Relaxed structures from a DFT study of an adlayer of atomic H on Rh(211)

They can include metastable forms and reference structures, such as a clean host or a free molecule. Learned potentials proposed many of the starting structures, and made any amorphous part.

A slab (H22Rh72), relaxed in rev-vdW-DF2 with the first 36 atoms held:
94
Lattice="10.4379 0 0 -2.0876 10.227 0 0 0 22.5" pbc="T T F"
Rh 9.394 0.852 6
Rh 7.307 2.557 6
Rh 5.219 4.261 6
Rh 3.131 5.966 6
Rh 1.044 7.67 6
Rh -1.044 9.375 6
Rh 3.479 0 6.778
Rh 1.392 1.704 6.778
Rh -0.696 3.409 6.778
Rh 7.654 5.114 6.778
Rh 5.567 6.818 6.778
Rh 3.479 8.522 6.778
Rh 5.915 0.852 7.556
Rh 3.827 2.557 7.556
Rh 1.74 4.261 7.556
Rh -0.348 5.966 7.556
Rh 8.002 7.67 7.556
Rh 5.915 9.375 7.556
Rh 0 0 8.334
Rh 8.35 1.704 8.334
Rh 6.263 3.409 8.334
Rh 4.175 5.114 8.334
Rh 2.088 6.818 8.334
Rh 0 8.522 8.334
Rh 2.436 0.852 9.112
Rh 0.348 2.557 9.112
Rh 8.698 4.261 9.112
Rh 6.611 5.966 9.112
Rh 4.523 7.67 9.112
Rh 2.436 9.375 9.112
Rh 6.959 0 9.89
Rh 4.871 1.704 9.89
Rh 2.783 3.409 9.89
Rh 0.696 5.114 9.89
Rh -1.392 6.818 9.89
Rh 6.959 8.522 9.89
Rh 9.384 0.839 10.634
Rh 7.295 2.545 10.63
Rh 5.201 4.242 10.644
Rh 3.119 5.95 10.642
Rh 1.028 7.649 10.645
Rh -1.052 9.361 10.63
Rh 1.376 1.683 11.418
Rh 9.725 3.389 11.418
Rh 7.636 5.095 11.419
Rh 5.549 6.797 11.426
Rh 3.463 8.5 11.426
Rh 1.378 10.205 11.419
Rh 5.925 0.864 12.194
Rh 3.818 2.546 12.211
Rh 1.743 4.264 12.203
Rh -0.356 5.955 12.211
Rh 8.012 7.682 12.194
Rh 5.92 9.38 12.198
Rh 8.323 1.718 13.02
Rh 6.28 3.387 13.029
Rh -0.024 8.534 13.029
Rh -2.068 10.202 13.02
Rh 4.163 5.091 13.063
Rh 2.069 6.801 13.063
Rh 2.415 0.823 13.743
Rh 0.339 2.545 13.746
Rh 8.674 4.234 13.743
Rh 6.628 5.97 13.752
Rh 4.543 7.694 13.762
Rh 2.437 9.392 13.752
H 9.689 1.212 14.116
H 5.56 4.634 14.15
H 3.463 6.371 14.165
H 1.341 8.079 14.15
Rh 6.956 0.007 14.553
Rh 4.864 1.688 14.554
Rh 2.749 3.36 14.566
Rh 0.655 5.07 14.566
Rh 9.032 6.808 14.554
Rh 6.967 8.521 14.553
H 7.887 1.417 14.713
H 6.046 2.893 14.719
H -0.462 8.208 14.718
H 8.161 9.716 14.714
H 3.794 4.639 14.771
H 1.7 6.348 14.771
H 3.71 0.308 14.957
H 1.607 1.963 14.957
H -0.485 3.671 14.957
H 7.911 5.401 14.957
H 5.812 7.14 14.959
H 3.747 8.826 14.958
H 4.01 2.778 15.631
H 1.887 4.441 15.641
H -0.167 6.189 15.631
H 6.152 9.664 15.604
H 6.041 1.014 15.661
H 8.136 7.826 15.661

A slab (H22Rh72), relaxed in rev-vdW-DF2 with the first 36 atoms held:
94
Lattice="10.4379 0 0 -2.0876 10.227 0 0 0 22.5" pbc="T T F"
Rh 9.394 0.852 6
Rh 7.307 2.557 6
Rh 5.219 4.261 6
Rh 3.131 5.966 6
Rh 1.044 7.67 6
Rh -1.044 9.375 6
Rh 3.479 0 6.778
Rh 1.392 1.704 6.778
Rh -0.696 3.409 6.778
Rh 7.654 5.114 6.778
Rh 5.567 6.818 6.778
Rh 3.479 8.522 6.778
Rh 5.915 0.852 7.556
Rh 3.827 2.557 7.556
Rh 1.74 4.261 7.556
Rh -0.348 5.966 7.556
Rh 8.002 7.67 7.556
Rh 5.915 9.375 7.556
Rh 0 0 8.334
Rh 8.35 1.704 8.334
Rh 6.263 3.409 8.334
Rh 4.175 5.114 8.334
Rh 2.088 6.818 8.334
Rh 0 8.522 8.334
Rh 2.436 0.852 9.112
Rh 0.348 2.557 9.112
Rh 8.698 4.261 9.112
Rh 6.611 5.966 9.112
Rh 4.523 7.67 9.112
Rh 2.436 9.375 9.112
Rh 6.959 0 9.89
Rh 4.871 1.704 9.89
Rh 2.783 3.409 9.89
Rh 0.696 5.114 9.89
Rh -1.392 6.818 9.89
Rh 6.959 8.522 9.89
Rh 9.39 0.844 10.641
Rh 7.3 2.549 10.64
Rh 5.215 4.256 10.641
Rh 3.125 5.958 10.64
Rh 1.037 7.664 10.641
Rh -1.05 9.367 10.634
Rh 1.385 1.696 11.417
Rh 9.727 3.388 11.43
Rh 7.643 5.095 11.435
Rh 5.551 6.803 11.435
Rh 3.462 8.503 11.43
Rh 1.384 10.218 11.417
Rh 5.923 0.85 12.195
Rh 3.83 2.559 12.197
Rh 1.736 4.269 12.195
Rh -0.365 5.956 12.205
Rh 7.992 7.657 12.211
Rh 5.909 9.356 12.205
Rh 8.329 1.708 13.023
Rh 6.26 3.416 13.002
Rh 4.183 5.112 13.001
Rh 2.095 6.798 13.023
Rh -0.028 8.501 13.007
Rh 8.335 10.195 13.006
Rh 2.425 0.84 13.767
Rh 0.346 2.546 13.758
Rh 8.639 4.236 13.81
Rh 6.582 5.931 13.778
Rh 4.51 7.607 13.81
Rh 2.426 9.37 13.758
H 9.724 1.157 14.159
H 1.276 8.054 14.159
H -0.792 9.684 14.182
Rh 6.938 0 14.537
Rh 4.872 1.716 14.535
Rh 2.795 3.413 14.535
Rh 0.701 5.094 14.537
Rh 9.007 6.766 14.527
Rh 6.915 8.473 14.526
H 7.838 1.421 14.702
H 5.927 3.047 14.694
H 3.888 4.712 14.693
H 1.915 6.258 14.702
H -0.51 3.715 14.941
H 3.743 8.766 14.941
H 3.744 0.325 14.954
H 1.659 2.029 14.955
H 7.953 3.9 15.179
H 6.189 5.451 15.22
H 4.313 6.867 15.178
H -0.103 6.33 15.531
H 8.336 8.081 15.466
H 6.221 9.686 15.532
H 6.059 1.047 15.633
H 4.006 2.776 15.627
H 1.9 4.439 15.633
H 8.509 6.196 15.897
H 6.456 7.868 15.894

A slab (H24Rh72), relaxed in rev-vdW-DF2 with the first 36 atoms held:
96
Lattice="10.4379 0 0 -2.0876 10.227 0 0 0 22.5" pbc="T T F"
Rh 9.394 0.852 6
Rh 7.307 2.557 6
Rh 5.219 4.261 6
Rh 3.131 5.966 6
Rh 1.044 7.67 6
Rh -1.044 9.375 6
Rh 3.479 0 6.778
Rh 1.392 1.704 6.778
Rh -0.696 3.409 6.778
Rh 7.654 5.114 6.778
Rh 5.567 6.818 6.778
Rh 3.479 8.523 6.778
Rh 5.915 0.852 7.556
Rh 3.827 2.557 7.556
Rh 1.74 4.261 7.556
Rh -0.348 5.966 7.556
Rh 8.002 7.67 7.556
Rh 5.915 9.375 7.556
Rh 0 0 8.334
Rh 8.35 1.704 8.334
Rh 6.263 3.409 8.334
Rh 4.175 5.114 8.334
Rh 2.088 6.818 8.334
Rh 0 8.523 8.334
Rh 2.436 0.852 9.112
Rh 0.348 2.557 9.112
Rh 8.698 4.261 9.112
Rh 6.611 5.966 9.112
Rh 4.523 7.67 9.112
Rh 2.436 9.375 9.112
Rh 6.959 0 9.89
Rh 4.871 1.704 9.89
Rh 2.783 3.409 9.89
Rh 0.696 5.114 9.89
Rh -1.392 6.818 9.89
Rh 6.959 8.523 9.89
Rh 9.386 0.842 10.635
Rh 7.298 2.546 10.634
Rh 5.211 4.251 10.635
Rh 3.123 5.955 10.635
Rh 1.035 7.66 10.635
Rh -1.052 9.364 10.635
Rh 1.376 1.686 11.424
Rh 9.727 3.39 11.424
Rh 7.639 5.095 11.424
Rh 5.552 6.799 11.424
Rh 3.464 8.504 11.424
Rh 1.376 10.208 11.424
Rh 5.92 0.859 12.195
Rh 3.833 2.563 12.195
Rh 1.745 4.268 12.195
Rh -0.342 5.972 12.195
Rh 8.008 7.677 12.195
Rh 5.92 9.382 12.195
Rh 8.335 1.685 13.046
Rh 6.247 3.39 13.046
Rh 4.16 5.095 13.046
Rh 2.072 6.799 13.046
Rh -0.015 8.504 13.046
Rh 8.335 10.208 13.046
Rh 2.443 0.862 13.757
Rh 0.356 2.566 13.756
Rh 8.706 4.271 13.757
Rh 6.619 5.975 13.756
Rh 4.531 7.68 13.756
Rh 2.443 9.384 13.757
H 9.722 1.252 14.164
H 7.634 2.957 14.164
H 5.545 4.661 14.163
H 3.458 6.366 14.164
H 1.37 8.071 14.164
H -0.718 9.774 14.164
Rh 4.846 1.673 14.565
Rh 2.758 3.378 14.565
Rh 0.671 5.083 14.565
Rh 9.021 6.787 14.565
Rh 6.933 8.491 14.565
Rh 4.846 10.196 14.565
H 7.975 1.243 14.773
H 5.887 2.948 14.773
H 3.8 4.652 14.773
H 1.71 6.358 14.774
H -0.378 8.063 14.774
H 7.975 9.765 14.773
H 3.705 0.277 14.972
H 1.618 1.983 14.973
H -0.47 3.686 14.972
H 7.881 5.391 14.972
H 5.794 7.096 14.973
H 3.705 8.799 14.972
H 6.087 1.062 15.64
H 3.999 2.767 15.639
H 1.912 4.473 15.64
H -0.176 6.177 15.64
H 8.174 7.88 15.64
H 6.087 9.585 15.64

A slab (H24Rh72), relaxed in rev-vdW-DF2 with the first 36 atoms held:
96
Lattice="10.4379 0 0 -2.0876 10.227 0 0 0 22.5" pbc="T T F"
Rh 9.394 0.852 6
Rh 7.307 2.557 6
Rh 5.219 4.261 6
Rh 3.131 5.966 6
Rh 1.044 7.67 6
Rh -1.044 9.375 6
Rh 3.479 0 6.778
Rh 1.392 1.704 6.778
Rh -0.696 3.409 6.778
Rh 7.654 5.114 6.778
Rh 5.567 6.818 6.778
Rh 3.479 8.523 6.778
Rh 5.915 0.852 7.556
Rh 3.827 2.557 7.556
Rh 1.74 4.261 7.556
Rh -0.348 5.966 7.556
Rh 8.002 7.67 7.556
Rh 5.915 9.375 7.556
Rh 0 0 8.334
Rh 8.35 1.704 8.334
Rh 6.263 3.409 8.334
Rh 4.175 5.114 8.334
Rh 2.088 6.818 8.334
Rh 0 8.523 8.334
Rh 2.436 0.852 9.112
Rh 0.348 2.557 9.112
Rh 8.698 4.261 9.112
Rh 6.611 5.966 9.112
Rh 4.523 7.67 9.112
Rh 2.436 9.375 9.112
Rh 6.959 0 9.89
Rh 4.871 1.704 9.89
Rh 2.783 3.409 9.89
Rh 0.696 5.114 9.89
Rh -1.392 6.818 9.89
Rh 6.959 8.523 9.89
Rh 9.381 0.838 10.641
Rh 7.295 2.542 10.642
Rh 5.215 4.254 10.627
Rh 3.124 5.961 10.63
Rh 1.037 7.658 10.638
Rh -1.052 9.364 10.634
Rh 1.375 1.685 11.424
Rh 9.725 3.389 11.42
Rh 7.639 5.094 11.426
Rh 5.558 6.808 11.418
Rh 3.468 8.508 11.429
Rh 1.377 10.206 11.425
Rh 5.925 0.851 12.213
Rh 3.835 2.569 12.18
Rh 1.744 4.272 12.185
Rh -0.342 5.971 12.194
Rh 8.007 7.671 12.194
Rh 5.906 9.378 12.222
Rh 6.246 3.391 13.037
Rh 4.153 5.086 13.005
Rh 8.331 10.205 13.044
Rh 8.339 1.683 13.06
Rh 2.079 6.8 13.051
Rh -0.013 8.51 13.054
Rh 2.443 0.877 13.762
Rh 0.365 2.572 13.766
Rh 8.712 4.267 13.758
Rh 6.596 5.948 13.762
Rh 4.515 7.66 13.762
Rh 2.455 9.392 13.754
H 9.726 1.25 14.163
H 7.626 2.956 14.159
H 5.411 4.698 14.194
H 3.504 6.247 14.186
H 1.377 8.071 14.158
H -0.708 9.778 14.162
Rh 4.82 1.714 14.549
Rh 2.779 3.418 14.489
Rh 6.951 8.457 14.543
Rh 0.687 5.086 14.567
Rh 9.02 6.774 14.562
Rh 4.847 10.195 14.749
H 7.992 1.256 14.788
H 5.88 2.968 14.767
H 1.706 6.377 14.776
H -0.38 8.053 14.77
H 7.991 9.733 14.759
H 3.709 0.298 14.967
H 1.63 2.001 14.955
H -0.457 3.691 14.976
H 7.876 5.38 14.968
H 5.802 7.098 14.974
H 3.702 8.792 14.991
H 6.062 1.153 15.644
H 4.041 2.869 15.597
H 1.988 4.539 15.596
H -0.177 6.171 15.639
H 8.171 7.863 15.645
H 6.178 9.566 15.647
H 4.809 10.145 16.314

A slab (H24Rh72), relaxed in rev-vdW-DF2 with the first 36 atoms held:
96
Lattice="10.4379 0 0 -2.0876 10.227 0 0 0 22.5" pbc="T T F"
Rh 9.394 0.852 6
Rh 7.307 2.557 6
Rh 5.219 4.261 6
Rh 3.131 5.966 6
Rh 1.044 7.67 6
Rh -1.044 9.375 6
Rh 3.479 0 6.778
Rh 1.392 1.704 6.778
Rh -0.696 3.409 6.778
Rh 7.654 5.114 6.778
Rh 5.567 6.818 6.778
Rh 3.479 8.523 6.778
Rh 5.915 0.852 7.556
Rh 3.827 2.557 7.556
Rh 1.74 4.261 7.556
Rh -0.348 5.966 7.556
Rh 8.002 7.67 7.556
Rh 5.915 9.375 7.556
Rh 0 0 8.334
Rh 8.35 1.704 8.334
Rh 6.263 3.409 8.334
Rh 4.175 5.114 8.334
Rh 2.088 6.818 8.334
Rh 0 8.523 8.334
Rh 2.436 0.852 9.112
Rh 0.348 2.557 9.112
Rh 8.698 4.261 9.112
Rh 6.611 5.966 9.112
Rh 4.523 7.67 9.112
Rh 2.436 9.375 9.112
Rh 6.959 0 9.89
Rh 4.871 1.704 9.89
Rh 2.783 3.409 9.89
Rh 0.696 5.114 9.89
Rh -1.392 6.818 9.89
Rh 6.959 8.523 9.89
Rh 9.388 0.842 10.637
Rh 7.302 2.547 10.634
Rh 5.211 4.251 10.627
Rh 3.122 5.949 10.635
Rh 1.026 7.658 10.639
Rh -1.06 9.355 10.646
Rh 1.378 1.685 11.429
Rh 9.728 3.388 11.426
Rh 7.642 5.096 11.421
Rh 5.556 6.794 11.421
Rh 3.444 8.482 11.397
Rh 1.367 10.212 11.428
Rh 5.913 0.898 12.195
Rh 3.839 2.573 12.194
Rh 1.746 4.268 12.198
Rh -0.343 5.971 12.201
Rh 7.997 7.66 12.216
Rh 5.959 9.38 12.198
H 4.158 9.353 12.891
Rh 6.239 3.428 13.025
Rh 4.197 5.093 13.02
Rh 8.34 1.693 13.06
Rh 2.066 6.789 13.053
Rh -0.013 8.508 13.062
Rh 8.343 10.21 13.068
Rh 6.588 5.936 13.748
Rh 2.457 0.881 13.765
Rh 0.368 2.575 13.762
Rh 8.694 4.271 13.754
Rh 4.537 7.649 13.804
Rh 2.433 9.398 13.812
H 7.6 2.959 14.146
H 9.726 1.26 14.17
H 3.457 6.329 14.152
H 1.378 8.064 14.175
H -0.7 9.789 14.174
Rh 4.865 1.731 14.573
Rh 2.79 3.412 14.556
Rh 0.671 5.081 14.571
Rh 9.014 6.775 14.569
Rh 6.943 8.478 14.587
Rh 4.854 10.208 14.623
H 5.803 3.131 14.726
H 3.974 4.611 14.716
H 7.986 1.254 14.791
H 1.713 6.358 14.773
H -0.379 8.051 14.773
H 7.983 9.755 14.787
H 3.736 0.315 14.991
H 1.638 2.032 14.973
H -0.471 3.682 14.968
H 7.873 5.38 14.969
H 5.794 7.069 14.987
H 3.689 8.787 15.024
H 6.125 1.134 15.646
H 1.942 4.509 15.631
H -0.189 6.165 15.649
H 3.969 2.751 15.673
H 8.178 7.865 15.658
H 6.109 9.584 15.664

A slab (H24Rh72), relaxed in rev-vdW-DF2 with the first 36 atoms held:
96
Lattice="10.4379 0 0 -2.0876 10.227 0 0 0 22.5" pbc="T T F"
Rh 9.394 0.852 6
Rh 7.307 2.557 6
Rh 5.219 4.261 6
Rh 3.131 5.966 6
Rh 1.044 7.67 6
Rh -1.044 9.375 6
Rh 3.479 0 6.778
Rh 1.392 1.704 6.778
Rh -0.696 3.409 6.778
Rh 7.654 5.114 6.778
Rh 5.567 6.818 6.778
Rh 3.479 8.522 6.778
Rh 5.915 0.852 7.556
Rh 3.827 2.557 7.556
Rh 1.74 4.261 7.556
Rh -0.348 5.966 7.556
Rh 8.002 7.67 7.556
Rh 5.915 9.375 7.556
Rh 0 0 8.334
Rh 8.35 1.704 8.334
Rh 6.263 3.409 8.334
Rh 4.175 5.114 8.334
Rh 2.088 6.818 8.334
Rh 0 8.522 8.334
Rh 2.436 0.852 9.112
Rh 0.348 2.557 9.112
Rh 8.698 4.261 9.112
Rh 6.611 5.966 9.112
Rh 4.523 7.67 9.112
Rh 2.436 9.375 9.112
Rh 6.959 0 9.89
Rh 4.871 1.704 9.89
Rh 2.783 3.409 9.89
Rh 0.696 5.114 9.89
Rh -1.392 6.818 9.89
Rh 6.959 8.522 9.89
Rh 9.392 0.848 10.633
Rh 7.303 2.553 10.633
Rh 5.216 4.258 10.632
Rh 3.129 5.962 10.633
Rh 1.041 7.667 10.633
Rh -1.047 9.371 10.632
Rh 1.375 1.684 11.438
Rh 9.725 3.389 11.438
Rh 7.639 5.093 11.437
Rh 5.55 6.798 11.438
Rh 3.463 8.503 11.438
Rh 1.375 10.207 11.438
Rh 5.903 0.838 12.19
Rh 3.815 2.542 12.19
Rh 1.728 4.246 12.19
Rh -0.36 5.951 12.19
Rh 7.99 7.656 12.19
Rh 5.902 9.36 12.191
Rh 8.337 1.688 12.979
Rh 6.25 3.393 12.978
Rh 4.162 5.097 12.978
Rh 2.075 6.801 12.979
Rh -0.013 8.506 12.979
Rh 8.337 10.21 12.979
Rh 2.377 0.78 13.831
Rh 0.289 2.485 13.831
Rh 8.639 4.189 13.831
Rh 6.553 5.895 13.83
Rh 4.464 7.599 13.831
Rh 2.377 9.303 13.831
Rh 4.869 1.702 14.518
Rh 2.781 3.407 14.518
Rh 0.694 5.112 14.518
Rh 9.045 6.817 14.518
Rh 6.957 8.521 14.519
Rh 4.869 10.225 14.519
H 8.017 1.298 14.684
H 5.931 3.001 14.683
H 3.842 4.707 14.684
H 1.753 6.412 14.684
H -0.332 8.115 14.684
H 8.017 9.82 14.683
H 3.73 0.308 14.956
H 1.643 2.012 14.956
H -0.445 3.716 14.956
H 7.905 5.42 14.957
H 5.818 7.125 14.956
H 3.73 8.829 14.956
H 1.772 0.041 15.067
H -0.314 1.746 15.068
H 8.036 3.452 15.07
H 5.948 5.154 15.066
H 3.861 6.859 15.068
H 1.774 8.565 15.07
H 6.098 1.077 15.595
H 4.01 2.78 15.595
H 1.923 4.486 15.594
H -0.165 6.191 15.595
H 8.185 7.894 15.595
H 6.098 9.599 15.594

A slab (H24Rh72), relaxed in rev-vdW-DF2 with the first 36 atoms held:
96
Lattice="10.4379 0 0 -2.0876 10.227 0 0 0 22.5" pbc="T T F"
Rh 9.394 0.852 6
Rh 7.307 2.557 6
Rh 5.219 4.261 6
Rh 3.131 5.966 6
Rh 1.044 7.67 6
Rh -1.044 9.375 6
Rh 3.479 0 6.778
Rh 1.392 1.704 6.778
Rh -0.696 3.409 6.778
Rh 7.654 5.114 6.778
Rh 5.567 6.818 6.778
Rh 3.479 8.522 6.778
Rh 5.915 0.852 7.556
Rh 3.827 2.557 7.556
Rh 1.74 4.261 7.556
Rh -0.348 5.966 7.556
Rh 8.002 7.67 7.556
Rh 5.915 9.375 7.556
Rh 0 0 8.334
Rh 8.35 1.704 8.334
Rh 6.263 3.409 8.334
Rh 4.175 5.114 8.334
Rh 2.088 6.818 8.334
Rh 0 8.522 8.334
Rh 2.436 0.852 9.112
Rh 0.348 2.557 9.112
Rh 8.698 4.261 9.112
Rh 6.611 5.966 9.112
Rh 4.523 7.67 9.112
Rh 2.436 9.375 9.112
Rh 6.959 0 9.89
Rh 4.871 1.704 9.89
Rh 2.783 3.409 9.89
Rh 0.696 5.114 9.89
Rh -1.392 6.818 9.89
Rh 6.959 8.522 9.89
Rh 9.383 0.84 10.629
Rh 7.294 2.543 10.638
Rh 5.207 4.252 10.634
Rh 3.115 5.948 10.643
Rh 1.037 7.657 10.637
Rh -1.05 9.364 10.631
Rh 1.377 1.686 11.416
Rh 9.727 3.393 11.415
Rh 7.637 5.095 11.422
Rh 5.55 6.802 11.427
Rh 3.468 8.507 11.427
Rh 1.38 10.207 11.425
Rh 5.928 0.853 12.216
Rh 3.832 2.567 12.191
Rh 1.73 4.253 12.209
Rh -0.342 5.971 12.197
Rh 8.014 7.678 12.187
Rh 5.919 9.394 12.208
Rh 10.408 0.016 13.012
Rh 8.37 1.68 13.02
Rh 6.248 3.389 13.041
Rh -0.013 8.505 13.047
Rh 4.158 5.101 13.056
Rh 2.079 6.804 13.063
Rh 2.423 0.862 13.746
Rh 0.318 2.525 13.742
Rh 8.708 4.253 13.751
Rh 6.627 5.982 13.753
Rh 4.543 7.704 13.753
Rh 2.462 9.394 13.757
H 7.631 2.922 14.133
H -0.75 9.774 14.134
H 5.548 4.671 14.156
H 3.467 6.383 14.165
H 1.378 8.076 14.16
Rh 4.817 1.695 14.543
Rh 6.979 8.503 14.528
Rh 2.738 3.374 14.564
Rh 0.661 5.066 14.563
Rh 9.029 6.785 14.564
Rh 6.985 0.016 14.724
H 8.186 1.219 14.73
H 7.914 9.906 14.707
H 5.854 2.972 14.759
H 3.783 4.649 14.768
H 1.705 6.345 14.768
H -0.369 8.061 14.77
H 3.706 0.281 14.958
H 1.601 1.972 14.962
H -0.479 3.671 14.966
H 7.882 5.39 14.961
H 5.841 7.125 14.96
H 3.735 8.859 14.988
H 6.105 1.206 15.615
H 3.973 2.763 15.645
H 1.892 4.453 15.648
H -0.182 6.158 15.643
H 8.208 7.911 15.628
H 6.132 9.504 15.678
H 6.958 0.052 16.293

A slab (H24Rh72), relaxed in rev-vdW-DF2 with the first 36 atoms held:
96
Lattice="10.4379 0 0 -2.0876 10.227 0 0 0 22.5" pbc="T T F"
Rh 9.394 0.852 6
Rh 7.307 2.557 6
Rh 5.219 4.261 6
Rh 3.131 5.966 6
Rh 1.044 7.67 6
Rh -1.044 9.375 6
Rh 3.479 0 6.778
Rh 1.392 1.704 6.778
Rh -0.696 3.409 6.778
Rh 7.654 5.114 6.778
Rh 5.567 6.818 6.778
Rh 3.479 8.522 6.778
Rh 5.915 0.852 7.556
Rh 3.827 2.557 7.556
Rh 1.74 4.261 7.556
Rh -0.348 5.966 7.556
Rh 8.002 7.67 7.556
Rh 5.915 9.375 7.556
Rh 0 0 8.334
Rh 8.35 1.704 8.334
Rh 6.263 3.409 8.334
Rh 4.175 5.114 8.334
Rh 2.088 6.818 8.334
Rh 0 8.522 8.334
Rh 2.436 0.852 9.112
Rh 0.348 2.557 9.112
Rh 8.698 4.261 9.112
Rh 6.611 5.966 9.112
Rh 4.523 7.67 9.112
Rh 2.436 9.375 9.112
Rh 6.959 0 9.89
Rh 4.871 1.704 9.89
Rh 2.783 3.409 9.89
Rh 0.696 5.114 9.89
Rh -1.392 6.818 9.89
Rh 6.959 8.522 9.89
Rh 9.384 0.843 10.639
Rh 7.304 2.551 10.637
Rh 5.215 4.255 10.636
Rh 3.126 5.961 10.637
Rh 1.044 7.67 10.633
Rh -1.047 9.367 10.633
Rh 1.383 1.694 11.412
Rh 9.727 3.396 11.43
Rh 7.642 5.09 11.437
Rh 5.554 6.803 11.433
Rh 3.465 8.51 11.44
Rh 1.381 10.207 11.434
Rh 5.917 0.834 12.213
Rh 3.83 2.559 12.183
Rh 1.738 4.266 12.189
Rh -0.36 5.96 12.192
Rh 7.993 7.654 12.195
Rh 5.896 9.362 12.23
Rh 8.33 1.703 13.012
Rh 6.258 3.401 12.983
Rh 4.172 5.112 12.99
Rh 2.089 6.813 12.99
Rh 0.001 8.501 13.013
Rh 8.324 10.198 12.996
Rh 2.426 0.855 13.754
Rh 0.348 2.551 13.757
Rh 6.552 5.922 13.8
Rh 4.499 7.602 13.797
Rh 2.388 9.307 13.835
Rh 8.642 4.192 13.855
H 9.745 1.149 14.156
H -0.821 9.772 14.154
Rh 4.844 1.738 14.509
Rh 2.787 3.425 14.531
Rh 0.707 5.114 14.525
Rh -1.382 6.789 14.528
Rh 6.938 8.441 14.504
Rh 6.961 0.014 14.677
H 7.876 1.433 14.709
H 5.891 3.063 14.682
H 3.854 4.736 14.688
H 1.805 6.405 14.685
H -0.196 7.963 14.702
H 3.748 0.315 14.946
H 7.85 5.413 14.949
H 1.655 2.032 14.953
H -0.444 3.733 14.959
H 3.757 8.803 14.954
H 8.05 3.487 15.117
H 1.826 8.588 15.106
H 5.908 5.494 15.163
H 4.198 6.917 15.175
H 8.272 8.053 15.508
H 6.307 9.703 15.505
H 6.02 1.092 15.632
H 4.006 2.794 15.621
H 1.926 4.489 15.617
H -0.188 6.137 15.627
H 6.44 7.822 15.855
H 4.875 10.158 16.243

A slab (H25Rh72), relaxed in rev-vdW-DF2 with the first 36 atoms held:
97
Lattice="10.4379 0 0 -2.0876 10.227 0 0 0 22.5" pbc="T T F"
Rh 9.394 0.852 6
Rh 7.307 2.557 6
Rh 5.219 4.261 6
Rh 3.131 5.966 6
Rh 1.044 7.67 6
Rh -1.044 9.375 6
Rh 3.479 0 6.778
Rh 1.392 1.704 6.778
Rh -0.696 3.409 6.778
Rh 7.654 5.114 6.778
Rh 5.567 6.818 6.778
Rh 3.479 8.523 6.778
Rh 5.915 0.852 7.556
Rh 3.827 2.557 7.556
Rh 1.74 4.261 7.556
Rh -0.348 5.966 7.556
Rh 8.002 7.67 7.556
Rh 5.915 9.375 7.556
Rh 0 0 8.334
Rh 8.35 1.704 8.334
Rh 6.263 3.409 8.334
Rh 4.175 5.114 8.334
Rh 2.088 6.818 8.334
Rh 0 8.523 8.334
Rh 2.436 0.852 9.112
Rh 0.348 2.557 9.112
Rh 8.698 4.261 9.112
Rh 6.611 5.966 9.112
Rh 4.523 7.67 9.112
Rh 2.436 9.375 9.112
Rh 6.959 0 9.89
Rh 4.871 1.704 9.89
Rh 2.783 3.409 9.89
Rh 0.696 5.114 9.89
Rh -1.392 6.818 9.89
Rh 6.959 8.523 9.89
Rh 9.387 0.843 10.631
Rh 7.295 2.544 10.638
Rh 5.209 4.247 10.638
Rh 3.123 5.956 10.631
Rh 1.035 7.661 10.634
Rh -1.051 9.364 10.634
Rh 1.379 1.687 11.425
Rh 9.726 3.39 11.422
Rh 7.641 5.096 11.421
Rh 5.552 6.798 11.422
Rh 3.465 8.506 11.426
Rh 1.38 10.212 11.425
Rh 5.912 0.862 12.213
Rh 3.838 2.556 12.213
Rh 1.744 4.272 12.188
Rh -0.344 5.973 12.194
Rh 8.009 7.675 12.194
Rh 5.925 9.382 12.187
Rh 8.332 1.686 13.039
Rh 4.161 5.092 13.039
Rh 2.072 6.801 13.044
Rh 8.337 10.208 13.044
Rh 6.244 3.386 13.051
Rh -0.012 8.508 13.05
Rh 2.455 0.865 13.753
Rh 0.351 2.568 13.752
Rh 8.702 4.271 13.757
Rh 6.62 5.972 13.757
Rh 4.534 7.676 13.752
Rh 2.444 9.397 13.753
H 9.727 1.251 14.159
H 7.634 2.951 14.16
H 5.54 4.661 14.161
H 3.456 6.372 14.159
H 1.371 8.076 14.158
H -0.713 9.777 14.158
Rh 2.729 3.397 14.543
Rh 4.871 10.171 14.543
Rh 0.664 5.088 14.564
Rh 9.019 6.785 14.563
Rh 6.941 8.486 14.564
H 7.997 1.219 14.76
Rh 4.853 1.682 14.754
H 5.905 2.971 14.789
H 3.771 4.67 14.76
H 1.706 6.36 14.77
H -0.377 8.061 14.768
H 7.979 9.761 14.77
H 3.707 0.28 14.995
H 1.618 1.986 14.965
H -0.473 3.689 14.97
H 7.881 5.391 14.975
H 5.796 7.092 14.97
H 3.71 8.8 14.965
H 6.183 1.052 15.649
H 3.971 2.861 15.648
H 1.902 4.477 15.644
H -0.178 6.178 15.643
H 8.177 7.878 15.643
H 6.095 9.577 15.644
H 4.823 1.642 16.319
